Relaxed structures: R-3m BaTiF6(01-12) on Pnma P2O5(100)

1 cell of BaTiF6(01-12) on 1 of P2O5(100), with [01-1-1] along [010]; the film is strained by +0.4% and −3.4% in the plane and +1.0% along its normal. The learned potential PET-MAD placed the film on the substrate, for up to three pairs of terminations. DFT then relaxed up to 6 Å on each side of the interface, with the rest of the substrate held and the rest of the film rigid, and the same atoms of each slab alone.

The interface (6 Ba, 36 F, 40 O, 16 P and 6 Ti atoms), relaxed in r2SCAN+rVV10:
104
Lattice="4.8876 0 0 0 7.0947 0 0 0 53.76" pbc="T T F"
O 3.651 6.561 7.439
P 3.666 5.934 8.732
O 0.006 4.971 9.014
O 2.451 4.96 9.031
O 3.665 2.228 9.139
P 1.223 4.912 10.021
O 3.667 6.874 10.016
P 3.665 1.339 10.275
O 1.217 3.374 10.373
O 1.219 5.878 11.096
O 0.008 1.429 11.265
O 2.433 1.428 11.264
P 1.22 2.371 11.583
O 3.665 4.155 11.933
O 1.221 2.894 12.94
P 3.666 4.648 13.302
O 2.451 5.58 13.65
O 4.88 5.58 13.65
O 3.666 1.127 13.733
O 3.666 3.616 14.481
P 1.222 5.626 14.63
P 3.666 2.079 14.814
O 1.222 0.069 14.963
O 1.222 4.675 15.711
O 0.007 2.033 15.794
O 2.437 2.033 15.794
P 1.222 1.107 16.135
O 3.666 6.475 16.463
O 1.222 0.62 17.504
P 3.666 5.988 17.832
O 2.451 5.062 18.173
O 4.88 5.062 18.173
O 3.666 2.42 18.256
O 3.666 7.026 19.004
P 1.222 5.016 19.153
P 3.666 1.468 19.337
O 1.222 3.479 19.486
O 1.222 5.967 20.234
O 0.007 1.515 20.317
O 2.437 1.515 20.317
P 1.222 2.447 20.667
O 3.66 4.189 21.027
O 1.221 2.943 22.035
P 3.668 4.726 22.379
O 2.46 5.679 22.695
O 4.881 5.677 22.679
O 3.646 1.238 22.86
O 3.687 3.733 23.602
P 1.22 5.777 23.672
O 1.207 0.246 23.923
P 3.637 2.194 23.944
O 1.218 4.893 24.811
O 2.39 2.17 24.911
O 4.816 2.072 24.988
P 1.204 1.184 25.215
O 1.273 0.45 26.461
F 1.09 3.214 27.075
F 4.043 4.865 27.967
F 3.83 2.048 28.052
Ti 0.108 3.397 28.588
Ba 2.491 6.935 28.882
F 1.431 4.583 29.298
F 1.21 2.075 29.443
F 0.097 6.82 30.165
F 4.192 3.533 30.301
F 3.162 1.18 31.247
F 2.979 5.74 31.327
Ba 1.813 3.403 31.805
Ti 4.282 6.939 31.913
F 0.647 1.089 32.489
F 0.567 5.652 32.536
F 4.327 3.409 33.319
F 3.518 6.957 33.602
F 2.359 2.157 34.411
F 2.358 4.663 34.413
Ti 3.586 3.41 35.04
Ba 1.141 6.957 35.041
F 4.813 2.159 35.669
F 4.817 4.658 35.67
F 3.653 6.957 36.476
F 2.843 3.41 36.76
F 1.684 1.116 37.57
F 1.685 5.705 37.569
Ba 0.467 3.41 38.198
Ti 2.911 6.957 38.197
F 4.143 1.111 38.827
F 4.139 5.706 38.826
F 2.978 3.409 39.634
F 2.169 6.957 39.917
F 1 2.138 40.732
F 0.996 4.677 40.733
Ti 2.209 3.408 41.319
Ba 4.686 6.957 41.481
F 3.423 2.145 41.959
F 3.42 4.676 41.959
F 2.283 6.965 42.972
F 1.491 3.404 43.071
F 0.276 5.694 43.947
F 0.27 1.122 43.951
Ba 3.977 3.409 44.351
Ti 1.502 6.958 44.723
F 2.567 1.304 45.224
F 2.57 5.519 45.223
F 0.602 6.959 46.262

The strained slab of R-3m BaTiF6(01-12) alone (6 Ba, 36 F and 6 Ti atoms), relaxed in r2SCAN+rVV10:
48
Lattice="4.8876 0 0 0 7.0947 0 0 0 33.6" pbc="T T F"
F 1.004 3.451 7.189
F 3.92 2.009 8.234
F 3.924 4.897 8.233
Ti 0.098 3.451 8.728
Ba 2.497 6.997 9.077
F 1.332 2.191 9.502
F 1.337 4.705 9.501
F 0.099 6.995 10.341
F 4.21 3.452 10.484
F 3.062 1.167 11.457
F 3.057 5.734 11.458
Ba 1.805 3.449 11.954
Ti 4.276 6.996 12.098
F 0.601 1.168 12.684
F 0.598 5.727 12.685
F 4.319 3.448 13.5
F 3.51 6.996 13.783
F 2.351 2.196 14.592
F 2.35 4.702 14.594
Ti 3.578 3.449 15.221
Ba 1.133 6.996 15.222
F 4.805 2.197 15.85
F 4.809 4.697 15.851
F 3.645 6.995 16.657
F 2.835 3.449 16.941
F 1.677 5.743 17.75
F 1.676 1.154 17.751
Ba 0.459 3.449 18.379
Ti 2.903 6.996 18.379
F 4.135 1.149 19.009
F 4.131 5.745 19.007
F 2.97 3.448 19.815
F 2.161 6.996 20.098
F 0.992 2.176 20.913
F 0.988 4.715 20.914
Ti 2.201 3.447 21.5
Ba 4.678 6.996 21.662
F 3.415 2.183 22.14
F 3.412 4.714 22.14
F 2.275 7.003 23.153
F 1.483 3.443 23.252
F 0.262 1.161 24.132
F 0.268 5.733 24.128
Ba 3.969 3.447 24.532
Ti 1.494 6.997 24.904
F 2.559 1.343 25.405
F 2.562 5.558 25.404
F 0.594 6.998 26.443
